Relaxed surfaces of LaCu3Si2 (C2/m)

Miller indices refer to the conventional cell with roughly a = 15.1 Å, b = 4.0 Å, c = 7.2 Å, beta = 114.2°. A slab's termination, or an adsorbate's site, needn't be the most stable one. Unless it was free, the lattice is the bulk crystal's, which may come from another functional.

A (001) slab (12 Cu, 4 La and 8 Si atoms), relaxed in RPBE:
24
Lattice="4.0674 0 0 2.0337 7.6301 0 0 0 27.825" pbc="T T F"
La 2.033 5.642 8.159
Si 2.034 0.204 8.745
Si 4.068 3.748 9.409
Cu 2.034 2.477 9.501
Cu 4.068 0.906 9.64
Cu 4.067 5.988 10.398
Cu 2.034 4.456 11.034
Cu 2.033 0.613 11.55
Cu 4.067 2.568 11.536
Si 2.033 6.813 11.554
Si 2.033 2.76 12.757
La 4.068 5.107 13.494
La 4.067 0.884 14.331
Si 2.034 3.231 15.068
Cu 4.068 3.424 16.289
Cu 2.034 5.379 16.275
Si 4.068 6.809 16.271
Cu 2.033 1.535 16.791
Cu 4.068 0.004 17.427
Cu 4.067 5.085 18.185
Cu 2.033 3.514 18.324
Si 4.067 2.244 18.416
Si 2.034 5.787 19.08
La 2.034 0.349 19.666

A (001) slab with H added as an adsorbate (24 Cu, 1 H, 8 La and 16 Si atoms), relaxed in RPBE with the first 24 atoms held:
49
Lattice="2.0337 7.6301 0 -8.1348 0 0 0 0 27.825" pbc="T T F"
La -6.101 5.642 6.909
La -2.034 5.642 6.909
Si -6.101 0.204 7.495
Si -2.034 0.204 7.495
Si -4.067 3.748 8.159
Si 0 3.748 8.159
Cu -6.101 2.477 8.251
Cu -2.033 2.477 8.251
Cu -4.067 0.906 8.39
Cu 0 0.906 8.39
Cu -4.068 5.988 9.148
Cu 0 5.988 9.148
Cu -6.101 4.456 9.784
Cu -2.033 4.456 9.784
Cu -6.101 0.613 10.3
Cu -2.034 0.613 10.3
Cu -4.068 2.568 10.286
Cu -0.001 2.568 10.286
Si -6.102 6.813 10.304
Si -2.034 6.813 10.304
Si -6.101 2.76 11.507
Si -2.034 2.76 11.507
La -4.067 5.107 12.244
La 0.001 5.107 12.244
La -4.068 0.885 13.079
La 0 0.878 13.069
Si -6.115 3.234 13.817
Si -2.022 3.238 13.811
Cu -4.067 3.434 15.006
Cu -6.099 5.377 15.039
Cu -2.03 5.391 15
Si 0.004 6.809 15.04
Cu -0.001 3.375 15.072
Si -4.067 6.81 15.051
Cu -2.021 1.537 15.537
Cu -6.116 1.55 15.558
Cu -4.066 0.053 16.14
Cu 0.001 0.016 16.192
Cu -4.094 5.044 16.949
Cu 0.023 5.079 16.937
Si -4.073 2.263 17.106
Cu -6.119 3.514 17.134
Cu -2.017 3.51 17.058
Si 0.004 2.209 17.215
Si -2.039 5.806 17.676
Si -6.1 5.825 17.826
La -5.988 0.371 18.566
La -2.147 0.378 18.561
H -4.065 0.486 19.941

A (001) slab with H added as an adsorbate (24 Cu, 1 H, 8 La and 16 Si atoms), relaxed in RPBE with the first 24 atoms held:
49
Lattice="2.0337 7.6301 0 -8.1348 0 0 0 0 27.825" pbc="T T F"
La -6.101 5.642 6.909
La -2.034 5.642 6.909
Si -6.101 0.204 7.495
Si -2.034 0.204 7.495
Si -4.067 3.748 8.159
Si 0 3.748 8.159
Cu -6.101 2.477 8.251
Cu -2.033 2.477 8.251
Cu -4.067 0.906 8.39
Cu 0 0.906 8.39
Cu -4.068 5.988 9.148
Cu 0 5.988 9.148
Cu -6.101 4.456 9.784
Cu -2.033 4.456 9.784
Cu -6.101 0.613 10.3
Cu -2.034 0.613 10.3
Cu -4.068 2.568 10.286
Cu -0.001 2.568 10.286
Si -6.102 6.813 10.304
Si -2.034 6.813 10.304
Si -6.101 2.76 11.507
Si -2.034 2.76 11.507
La -4.067 5.107 12.244
La 0.001 5.107 12.244
La -4.063 0.882 13.103
La -0.003 0.892 13.11
Si -6.101 3.235 13.829
Si -2.037 3.225 13.818
Cu -2.033 5.401 14.906
Cu -6.095 5.389 15.04
Si -4.066 6.822 14.986
Si 0.003 6.83 14.987
Cu -4.064 3.464 15.068
Cu -0.006 3.497 15.055
Cu -6.081 1.542 15.566
Cu -2.053 1.558 15.577
Cu 0.001 0.002 16.196
Cu -2.03 7.601 16.208
Cu -4.059 5.124 16.973
Cu -0.01 5.139 16.97
Si -0.004 2.251 17.141
Cu -6.106 3.542 17.067
Cu -2.028 3.545 17.125
Si -4.062 2.251 17.181
Si -6.099 5.809 17.86
Si -2.036 5.832 17.86
La -6.088 0.379 18.458
La -2.046 0.37 18.468
H -2.037 6.552 19.363

A (001) slab with H added as an adsorbate (24 Cu, 1 H, 8 La and 16 Si atoms), relaxed in RPBE with the first 24 atoms held:
49
Lattice="2.0337 7.6301 0 -8.1348 0 0 0 0 27.825" pbc="T T F"
La -6.101 5.642 6.909
La -2.034 5.642 6.909
Si -6.101 0.204 7.495
Si -2.034 0.204 7.495
Si -4.067 3.748 8.159
Si 0 3.748 8.159
Cu -6.101 2.477 8.251
Cu -2.033 2.477 8.251
Cu -4.067 0.906 8.39
Cu 0 0.906 8.39
Cu -4.068 5.988 9.148
Cu 0 5.988 9.148
Cu -6.101 4.456 9.784
Cu -2.033 4.456 9.784
Cu -6.101 0.613 10.3
Cu -2.034 0.613 10.3
Cu -4.068 2.568 10.286
Cu -0.001 2.568 10.286
Si -6.102 6.813 10.304
Si -2.034 6.813 10.304
Si -6.101 2.76 11.507
Si -2.034 2.76 11.507
La -4.067 5.107 12.244
La 0.001 5.107 12.244
La -4.068 0.883 13.076
La 0.003 0.881 13.085
Si -6.106 3.222 13.833
Si -2.03 3.219 13.828
Cu -4.063 3.593 14.989
Cu -6.112 5.383 15.036
Cu -2.019 5.387 15.007
Si -4.06 6.797 15.008
Si -0.003 6.823 14.97
Cu -0.004 3.449 15.057
Cu -6.108 1.519 15.556
Cu -2.024 1.531 15.563
Cu -6.104 7.615 16.184
Cu -2.024 7.599 16.192
Cu -0.006 5.137 16.931
Si -4.061 2.236 17.028
Cu -6.107 3.526 17.025
Cu -2.018 3.538 17.042
Cu -4.056 5.087 17.006
Si 0.003 2.232 17.168
Si -6.105 5.779 17.853
Si -2.023 5.791 17.907
La -6.095 0.337 18.426
La -2.032 0.349 18.437
H -4.067 1.836 18.643

A (001) slab with S added as an adsorbate (24 Cu, 8 La, 1 S and 16 Si atoms), relaxed in RPBE with the first 24 atoms held:
49
Lattice="2.0337 7.6301 0 -8.1348 0 0 0 0 27.825" pbc="T T F"
La -6.101 5.642 6.909
La -2.034 5.642 6.909
Si -6.101 0.204 7.495
Si -2.034 0.204 7.495
Si -4.067 3.748 8.159
Si 0 3.748 8.159
Cu -6.101 2.477 8.251
Cu -2.033 2.477 8.251
Cu -4.067 0.906 8.39
Cu 0 0.906 8.39
Cu -4.068 5.988 9.148
Cu 0 5.988 9.148
Cu -6.101 4.456 9.784
Cu -2.033 4.456 9.784
Cu -6.101 0.613 10.3
Cu -2.034 0.613 10.3
Cu -4.068 2.568 10.286
Cu -0.001 2.568 10.286
Si -6.102 6.813 10.304
Si -2.034 6.813 10.304
Si -6.101 2.76 11.507
Si -2.034 2.76 11.507
La -4.067 5.107 12.244
La 0.001 5.107 12.244
La -4.07 0.89 13.095
La 0.004 0.88 13.114
Si -6.103 3.22 13.819
Si -2.034 3.246 13.827
Cu -6.102 5.393 14.868
Cu -2.029 5.409 15.045
Si -4.067 6.829 15.011
Si 0.001 6.842 14.97
Cu -4.072 3.458 15.058
Cu 0.003 3.47 15.065
Cu -6.145 1.557 15.591
Cu -1.992 1.556 15.576
Cu -4.058 0.088 16.167
Cu -6.113 7.485 16.289
Cu 0.052 5.218 16.897
Cu -4.126 5.118 16.958
Si -0.003 2.188 17.12
Cu -2.006 3.571 17.051
Si -4.074 2.307 17.19
Cu -6.141 3.533 17.156
Si -2.04 5.855 17.727
Si -6.11 5.746 18.055
La -6.133 0.367 18.558
La -2.01 0.399 18.563
S -6.118 6.609 20.113

A (001) slab with S added as an adsorbate (24 Cu, 8 La, 1 S and 16 Si atoms), relaxed in RPBE with the first 24 atoms held:
49
Lattice="2.0337 7.6301 0 -8.1348 0 0 0 0 27.825" pbc="T T F"
La -6.101 5.642 6.909
La -2.034 5.642 6.909
Si -6.101 0.204 7.495
Si -2.034 0.204 7.495
Si -4.067 3.748 8.159
Si 0 3.748 8.159
Cu -6.101 2.477 8.251
Cu -2.033 2.477 8.251
Cu -4.067 0.906 8.39
Cu 0 0.906 8.39
Cu -4.068 5.988 9.148
Cu 0 5.988 9.148
Cu -6.101 4.456 9.784
Cu -2.033 4.456 9.784
Cu -6.101 0.613 10.3
Cu -2.034 0.613 10.3
Cu -4.068 2.568 10.286
Cu -0.001 2.568 10.286
Si -6.102 6.813 10.304
Si -2.034 6.813 10.304
Si -6.101 2.76 11.507
Si -2.034 2.76 11.507
La -4.067 5.107 12.244
La 0.001 5.107 12.244
La -4.063 0.882 13.091
La -0.002 0.878 13.055
Si -6.103 3.232 13.822
Si -2.031 3.224 13.83
Cu -4.071 3.439 15.03
Cu 0.006 3.496 15.018
Cu -6.093 5.417 14.998
Cu -2.038 5.391 14.986
Si -4.09 6.831 14.992
Si 0.023 6.811 15.031
Cu -6.084 1.535 15.559
Cu -2.052 1.524 15.566
Cu 0.009 0.074 16.201
Cu -2.043 7.589 16.172
Cu -4.056 5.139 16.9
Cu -2.07 3.532 17.001
Cu -6.066 3.551 16.975
Cu -0.012 5.067 16.961
Si -4.068 2.187 17.109
Si 0.001 2.31 17.172
Si -6.099 5.814 17.753
Si -2.038 5.767 17.84
La -2.024 0.348 18.498
La -6.108 0.368 18.506
S -0.006 2.089 19.471

A (201) slab (18 Cu, 6 La and 12 Si atoms), relaxed in RPBE:
36
Lattice="4.0674 0 0 2.0337 12.5083 0 0 0 27.1495" pbc="T T F"
Cu 2.035 3.642 8.248
La 2.036 7.114 8.221
Si 4.069 4.823 8.462
Cu 4.069 2.403 9.014
Cu 2.034 12.398 9
Si 2.035 1.245 9.482
Si 2.035 10.016 9.463
Cu 4.068 11.309 10.132
Cu 4.069 8.789 10.212
Si 4.07 6.35 10.386
La 2.035 4.068 11.15
Cu 2.035 7.314 11.286
Cu 2.034 9.782 11.901
La 4.067 0.592 12.003
Si 4.068 10.781 12.672
Cu 4.069 5.874 12.811
Cu 4.067 8.397 13.049
Si 4.068 3.501 13.445
Si 2.033 7.186 13.704
Cu 2.034 2.29 14.101
Cu 2.033 4.812 14.338
Si 4.067 12.414 14.478
La 2.034 10.094 15.146
Cu 4.067 0.904 15.249
Cu 4.066 3.372 15.864
La 4.066 6.618 16
Si 2.032 4.336 16.763
Cu 2.032 1.897 16.937
Cu 4.067 11.886 17.018
Si 4.066 0.67 17.687
Si 4.066 9.441 17.668
Cu 2.032 8.283 18.135
Cu 2.033 10.797 18.15
Si 2.032 5.863 18.688
La 4.065 3.573 18.928
Cu 4.066 7.044 18.902

A (201) slab with H added as an adsorbate (36 Cu, 1 H, 12 La and 24 Si atoms), relaxed in RPBE with the first 36 atoms held:
73
Lattice="8.1348 0 0 2.0337 12.5083 0 0 0 27.1495" pbc="T T F"
Cu 2.035 3.642 6.998
Cu 6.102 3.642 6.998
La 2.036 7.114 6.971
La 6.103 7.114 6.971
Si 4.069 4.823 7.212
Si 8.136 4.823 7.212
Cu 2.034 12.398 7.75
Cu 6.102 12.398 7.75
Cu 4.069 2.403 7.764
Cu 8.136 2.403 7.764
Si 2.035 1.245 8.232
Si 6.102 1.245 8.232
Si 2.035 10.016 8.213
Si 6.102 10.016 8.213
Cu 4.068 11.309 8.882
Cu 8.135 11.309 8.882
Cu 4.069 8.789 8.962
Cu 8.136 8.789 8.962
Si 4.07 6.35 9.136
Si 8.137 6.35 9.136
La 2.035 4.068 9.9
La 6.102 4.068 9.9
Cu 2.035 7.314 10.036
Cu 6.103 7.314 10.036
Cu 2.034 9.782 10.651
Cu 6.102 9.782 10.651
La 4.067 0.592 10.753
La 8.135 0.592 10.753
Si 4.068 10.781 11.422
Si 8.135 10.781 11.422
Cu 4.069 5.874 11.561
Cu 8.136 5.874 11.561
Cu 4.067 8.397 11.799
Cu 8.134 8.397 11.799
Si 4.068 3.501 12.195
Si 8.135 3.501 12.195
Si 2.034 7.186 12.454
Si 6.102 7.181 12.453
Cu 2.037 2.291 12.841
Cu 6.102 2.292 12.854
Cu 2.033 4.81 13.076
Cu 6.101 4.805 13.106
Si 4.066 12.411 13.224
Si 8.134 12.411 13.222
La 2.035 10.094 13.888
La 6.103 10.093 13.888
Cu 4.068 0.92 13.97
Cu 8.134 0.924 13.966
Cu 4.078 3.377 14.633
Cu 8.121 3.38 14.631
La 4.071 6.618 14.747
La 8.131 6.618 14.746
Si 2.033 4.334 15.5
Si 6.099 4.333 15.548
Cu 2.03 1.886 15.634
Cu 6.099 1.916 15.732
Cu 4.067 11.879 15.766
Cu 8.131 11.887 15.752
Si 4.07 0.658 16.388
Si 8.126 0.655 16.387
Si 4.072 9.444 16.404
Si 8.129 9.449 16.41
Cu 2.032 8.293 16.844
Cu 6.1 8.276 16.892
Cu 2.031 10.795 16.898
Cu 6.101 10.794 16.903
Si 2.033 5.924 17.336
Si 6.101 5.842 17.464
Cu 4.074 7.049 17.661
Cu 8.127 7.049 17.662
La 3.947 3.543 17.797
La 8.255 3.54 17.796
H 2.032 3.112 19.02

A (201) slab with H added as an adsorbate (36 Cu, 1 H, 12 La and 24 Si atoms), relaxed in RPBE with the first 36 atoms held:
73
Lattice="8.1348 0 0 2.0337 12.5083 0 0 0 27.1495" pbc="T T F"
Cu 2.035 3.642 6.998
Cu 6.102 3.642 6.998
La 2.036 7.114 6.971
La 6.103 7.114 6.971
Si 4.069 4.823 7.212
Si 8.136 4.823 7.212
Cu 2.034 12.398 7.75
Cu 6.102 12.398 7.75
Cu 4.069 2.403 7.764
Cu 8.136 2.403 7.764
Si 2.035 1.245 8.232
Si 6.102 1.245 8.232
Si 2.035 10.016 8.213
Si 6.102 10.016 8.213
Cu 4.068 11.309 8.882
Cu 8.135 11.309 8.882
Cu 4.069 8.789 8.962
Cu 8.136 8.789 8.962
Si 4.07 6.35 9.136
Si 8.137 6.35 9.136
La 2.035 4.068 9.9
La 6.102 4.068 9.9
Cu 2.035 7.314 10.036
Cu 6.103 7.314 10.036
Cu 2.034 9.782 10.651
Cu 6.102 9.782 10.651
La 4.067 0.592 10.753
La 8.135 0.592 10.753
Si 4.068 10.781 11.422
Si 8.135 10.781 11.422
Cu 4.069 5.874 11.561
Cu 8.136 5.874 11.561
Cu 4.067 8.397 11.799
Cu 8.134 8.397 11.799
Si 4.068 3.501 12.195
Si 8.135 3.501 12.195
Si 2.034 7.191 12.453
Si 6.101 7.188 12.453
Cu 2.031 2.289 12.847
Cu 6.107 2.289 12.846
Cu 2.033 4.817 13.08
Cu 6.102 4.816 13.081
Si 4.064 12.403 13.255
Si 8.137 12.403 13.254
La 2.036 10.095 13.911
La 6.101 10.073 13.895
Cu 8.133 0.912 13.976
Cu 4.068 0.957 13.96
Cu 4.065 3.404 14.595
Cu 8.133 3.358 14.608
La 4.066 6.597 14.748
La 8.138 6.593 14.744
Si 2.026 4.312 15.501
Si 6.103 4.311 15.5
Cu 2.043 1.85 15.642
Cu 6.087 1.85 15.645
Cu 4.061 11.84 15.83
Cu 8.138 11.841 15.829
Si 4.063 0.567 16.436
Si 8.132 0.618 16.4
Si 4.06 9.384 16.432
Si 8.139 9.387 16.429
Cu 2.03 8.237 16.905
Cu 6.102 8.229 16.891
Cu 2.032 10.747 16.922
Cu 6.1 10.707 16.898
Si 2.033 5.816 17.445
Si 6.1 5.82 17.438
La 4.068 3.544 17.649
Cu 8.135 6.994 17.65
La 8.135 3.532 17.659
Cu 4.065 6.998 17.656
H 4.062 1.1 17.922

A (201) slab with S added as an adsorbate (36 Cu, 12 La, 1 S and 24 Si atoms), relaxed in RPBE with the first 36 atoms held:
73
Lattice="8.1348 0 0 2.0337 12.5083 0 0 0 27.1495" pbc="T T F"
Cu 2.035 3.642 6.998
Cu 6.102 3.642 6.998
La 2.036 7.114 6.971
La 6.103 7.114 6.971
Si 4.069 4.823 7.212
Si 8.136 4.823 7.212
Cu 2.034 12.398 7.75
Cu 6.102 12.398 7.75
Cu 4.069 2.403 7.764
Cu 8.136 2.403 7.764
Si 2.035 1.245 8.232
Si 6.102 1.245 8.232
Si 2.035 10.016 8.213
Si 6.102 10.016 8.213
Cu 4.068 11.309 8.882
Cu 8.135 11.309 8.882
Cu 4.069 8.789 8.962
Cu 8.136 8.789 8.962
Si 4.07 6.35 9.136
Si 8.137 6.35 9.136
La 2.035 4.068 9.9
La 6.102 4.068 9.9
Cu 2.035 7.314 10.036
Cu 6.103 7.314 10.036
Cu 2.034 9.782 10.651
Cu 6.102 9.782 10.651
La 4.067 0.592 10.753
La 8.135 0.592 10.753
Si 4.068 10.781 11.422
Si 8.135 10.781 11.422
Cu 4.069 5.874 11.561
Cu 8.136 5.874 11.561
Cu 4.067 8.397 11.799
Cu 8.134 8.397 11.799
Si 4.068 3.501 12.195
Si 8.135 3.501 12.195
Si 2.033 7.188 12.457
Si 6.101 7.187 12.452
Cu 2.036 2.287 12.835
Cu 6.102 2.289 12.843
Cu 2.034 4.809 13.103
Cu 6.101 4.812 13.08
Si 4.066 12.41 13.223
Si 8.132 12.411 13.226
La 2.035 10.09 13.896
La 6.101 10.093 13.897
Cu 4.065 0.908 13.978
Cu 8.135 0.909 13.969
Cu 4.065 3.366 14.614
Cu 8.133 3.361 14.617
La 4.08 6.603 14.751
La 8.122 6.602 14.752
Si 2.031 4.302 15.535
Si 6.099 4.315 15.493
Cu 2.034 1.87 15.65
Cu 6.094 1.873 15.644
Cu 4.065 11.868 15.765
Cu 8.131 11.867 15.762
Si 4.063 0.648 16.409
Si 8.129 0.661 16.398
Si 4.064 9.447 16.413
Si 8.134 9.446 16.417
Cu 6.099 8.28 16.839
Cu 2.032 10.811 16.905
Cu 6.098 10.79 16.905
Cu 2.032 8.324 16.963
Si 6.1 5.841 17.392
Si 2.033 5.919 17.402
Cu 4.088 7.069 17.618
Cu 8.112 7.07 17.618
La 4.052 3.528 17.73
La 8.148 3.53 17.73
S 2.032 4.737 19.342

A (201) slab with S added as an adsorbate (36 Cu, 12 La, 1 S and 24 Si atoms), relaxed in RPBE with the first 36 atoms held:
73
Lattice="8.1348 0 0 2.0337 12.5083 0 0 0 27.1495" pbc="T T F"
Cu 2.035 3.642 6.998
Cu 6.102 3.642 6.998
La 2.036 7.114 6.971
La 6.103 7.114 6.971
Si 4.069 4.823 7.212
Si 8.136 4.823 7.212
Cu 2.034 12.398 7.75
Cu 6.102 12.398 7.75
Cu 4.069 2.403 7.764
Cu 8.136 2.403 7.764
Si 2.035 1.245 8.232
Si 6.102 1.245 8.232
Si 2.035 10.016 8.213
Si 6.102 10.016 8.213
Cu 4.068 11.309 8.882
Cu 8.135 11.309 8.882
Cu 4.069 8.789 8.962
Cu 8.136 8.789 8.962
Si 4.07 6.35 9.136
Si 8.137 6.35 9.136
La 2.035 4.068 9.9
La 6.102 4.068 9.9
Cu 2.035 7.314 10.036
Cu 6.103 7.314 10.036
Cu 2.034 9.782 10.651
Cu 6.102 9.782 10.651
La 4.067 0.592 10.753
La 8.135 0.592 10.753
Si 4.068 10.781 11.422
Si 8.135 10.781 11.422
Cu 4.069 5.874 11.561
Cu 8.136 5.874 11.561
Cu 4.067 8.397 11.799
Cu 8.134 8.397 11.799
Si 4.068 3.501 12.195
Si 8.135 3.501 12.195
Si 2.034 7.182 12.453
Si 6.101 7.183 12.455
Cu 6.105 2.294 12.842
Cu 2.035 2.296 12.854
Cu 2.034 4.805 13.107
Cu 6.101 4.805 13.082
Si 4.067 12.413 13.22
Si 8.133 12.413 13.223
Cu 4.067 0.945 13.937
Cu 8.136 0.94 13.943
La 2.036 10.101 13.884
La 6.103 10.1 13.886
Cu 4.056 3.388 14.652
Cu 8.141 3.385 14.655
La 4.063 6.623 14.746
La 8.137 6.623 14.745
Si 6.1 4.337 15.523
Cu 6.096 1.903 15.649
Si 2.032 4.346 15.56
Cu 2.032 1.926 15.721
Cu 4.062 11.899 15.753
Cu 8.136 11.894 15.754
Si 4.062 0.661 16.347
Si 8.134 0.665 16.353
Si 4.061 9.465 16.395
Si 8.139 9.464 16.392
Cu 6.1 8.311 16.814
Cu 2.031 8.291 16.875
Cu 2.031 10.805 16.896
Cu 6.1 10.81 16.891
Si 6.099 5.953 17.307
Si 2.033 5.889 17.45
Cu 4.066 7.081 17.661
Cu 8.134 7.079 17.663
La 4.175 3.54 17.941
La 8.025 3.54 17.943
S 6.099 2.867 19.654

A (001) slab (12 Cu, 4 La and 8 Si atoms), relaxed in r2SCAN:
24
Lattice="4.0106 0 0 2.0053 7.5155 0 0 0 27.6362" pbc="T T F"
La 2.005 5.523 8.128
Si 2.005 0.186 8.754
Si 4.011 3.65 9.403
Cu 2.005 2.406 9.544
Cu 4.011 0.884 9.619
Cu 4.011 5.859 10.349
Cu 2.005 4.366 10.973
Cu 2.005 0.57 11.449
Cu 4.011 2.482 11.479
Si 2.005 6.685 11.461
Si 2.005 2.679 12.666
La 4.011 5.003 13.397
La 4.011 0.814 14.24
Si 2.005 3.139 14.97
Cu 4.011 3.335 16.157
Cu 2.005 5.247 16.187
Si 4.011 6.648 16.175
Cu 2.005 1.451 16.663
Cu 2.005 7.474 17.287
Cu 4.011 4.933 18.017
Cu 2.005 3.412 18.093
Si 4.011 2.167 18.233
Si 2.005 5.631 18.882
La 2.005 0.294 19.508

A (201) slab (18 Cu, 6 La and 12 Si atoms), relaxed in r2SCAN:
36
Lattice="4.0106 0 0 2.0053 12.2896 0 0 0 26.9673" pbc="T T F"
Cu 2.006 3.58 8.247
La 2.007 7.033 8.188
Si 4.011 4.743 8.431
Cu 4.011 2.364 8.935
Cu 2.005 12.201 8.968
Si 2.006 1.227 9.373
Si 2.006 9.871 9.497
Cu 4.011 11.13 10.017
Si 4.012 6.261 10.347
Cu 4.011 8.675 10.253
La 2.006 3.99 11.096
Cu 2.006 7.185 11.215
La 4.011 0.559 11.907
Cu 2.006 9.548 11.893
Si 4.011 10.565 12.561
Cu 4.012 5.747 12.736
Cu 4.01 8.207 12.925
Si 4.011 3.414 13.375
Si 2.005 7.036 13.592
Cu 2.006 2.243 14.042
Cu 2.004 4.704 14.231
Si 4.01 12.175 14.406
Cu 4.01 0.902 15.074
La 2.005 9.891 15.06
Cu 4.01 3.266 15.753
La 4.01 6.461 15.871
Si 2.004 4.19 16.62
Cu 2.005 1.775 16.715
Cu 4.01 11.609 16.951
Si 4.01 0.579 17.471
Si 4.01 9.223 17.594
Cu 2.005 8.086 18.033
Cu 2.005 10.539 18
Si 2.005 5.707 18.537
Cu 4.01 6.87 18.72
La 4.009 3.418 18.779

A (20-1) slab (12 Cu, 4 La and 8 Si atoms), relaxed in r2SCAN:
24
Lattice="4.0106 0 0 2.0053 7.9746 0 0 0 27.6384" pbc="T T F"
Cu 2.005 2.843 8.225
Si 4.011 3.909 8.934
Cu 4.011 1.557 8.954
La 2.005 6.255 9.312
Si 2.005 0.769 9.727
Cu 2.005 3.249 10.493
Cu 4.011 4.748 11.223
Si 4.011 7.144 11.547
La 4.011 1.622 12.111
Cu 2.005 6.414 12.585
Si 2.005 4.017 12.661
Cu 4.011 4.799 13.726
Cu 4.011 7.517 13.912
Si 4.011 0.324 14.977
Cu 2.005 5.902 15.053
La 2.005 2.719 15.528
Si 4.011 5.172 16.092
Cu 4.011 7.568 16.415
Cu 4.011 1.092 17.145
Si 4.011 3.573 17.912
La 2.005 6.061 18.327
Si 2.005 0.433 18.704
Cu 2.005 2.785 18.684
Cu 4.011 1.498 19.414

A (101) slab (30 Cu, 10 La and 20 Si atoms), relaxed in r2SCAN:
60
Lattice="4.0106 0 0 0 19.0841 0 0 0 27.3568" pbc="T T F"
Cu 2.005 4.644 8.176
Cu 0 8.286 8.221
Si 2.005 2.281 8.47
Si 0 17.732 8.511
Si 2.005 9.378 8.623
La 2.005 15.508 8.614
Cu 0 1.042 8.715
Cu 2.005 7.006 8.681
La 0 11.599 8.74
Cu 0 3.439 8.922
Si 0 5.832 8.886
Cu 2.005 18.696 8.956
Cu 2.005 1.335 10.649
Si 0 14.142 10.59
Cu 0 16.498 10.623
Si 2.005 10.502 10.805
Cu 2.005 12.872 11.047
Cu 0 18.912 11.039
La 0 8.146 11.128
La 2.005 4.64 11.218
Si 0 2.279 11.329
Si 2.005 17.656 11.448
Cu 2.005 15.25 11.716
Cu 0 11.299 11.806
Cu 0 13.508 12.924
Cu 2.005 9.516 13.047
Si 2.005 7.101 13.252
Si 0 3.451 13.428
La 2.005 1.039 13.613
Cu 0 5.808 13.689
Cu 2.005 11.9 13.668
La 0 16.669 13.744
Si 2.005 14.256 13.928
Si 0 10.607 14.105
Cu 0 8.191 14.31
Cu 2.005 4.2 14.433
Cu 0 2.457 15.641
Cu 2.005 6.409 15.55
Si 0 0.052 15.909
Si 2.005 15.429 16.028
La 0 13.068 16.138
La 2.005 9.562 16.229
Cu 0 4.836 16.31
Cu 2.005 17.88 16.318
Si 0 7.205 16.552
Cu 2.005 1.21 16.734
Cu 0 16.372 16.708
Si 2.005 3.566 16.767
Cu 2.005 14.268 18.435
Cu 0 18.095 18.4
Si 2.005 11.875 18.471
La 2.005 6.108 18.616
Cu 2.005 16.665 18.642
La 0 2.2 18.743
Si 0 8.33 18.734
Cu 0 10.701 18.676
Si 2.005 19.06 18.845
Si 0 15.426 18.887
Cu 2.005 9.422 19.136
Cu 0 13.063 19.181
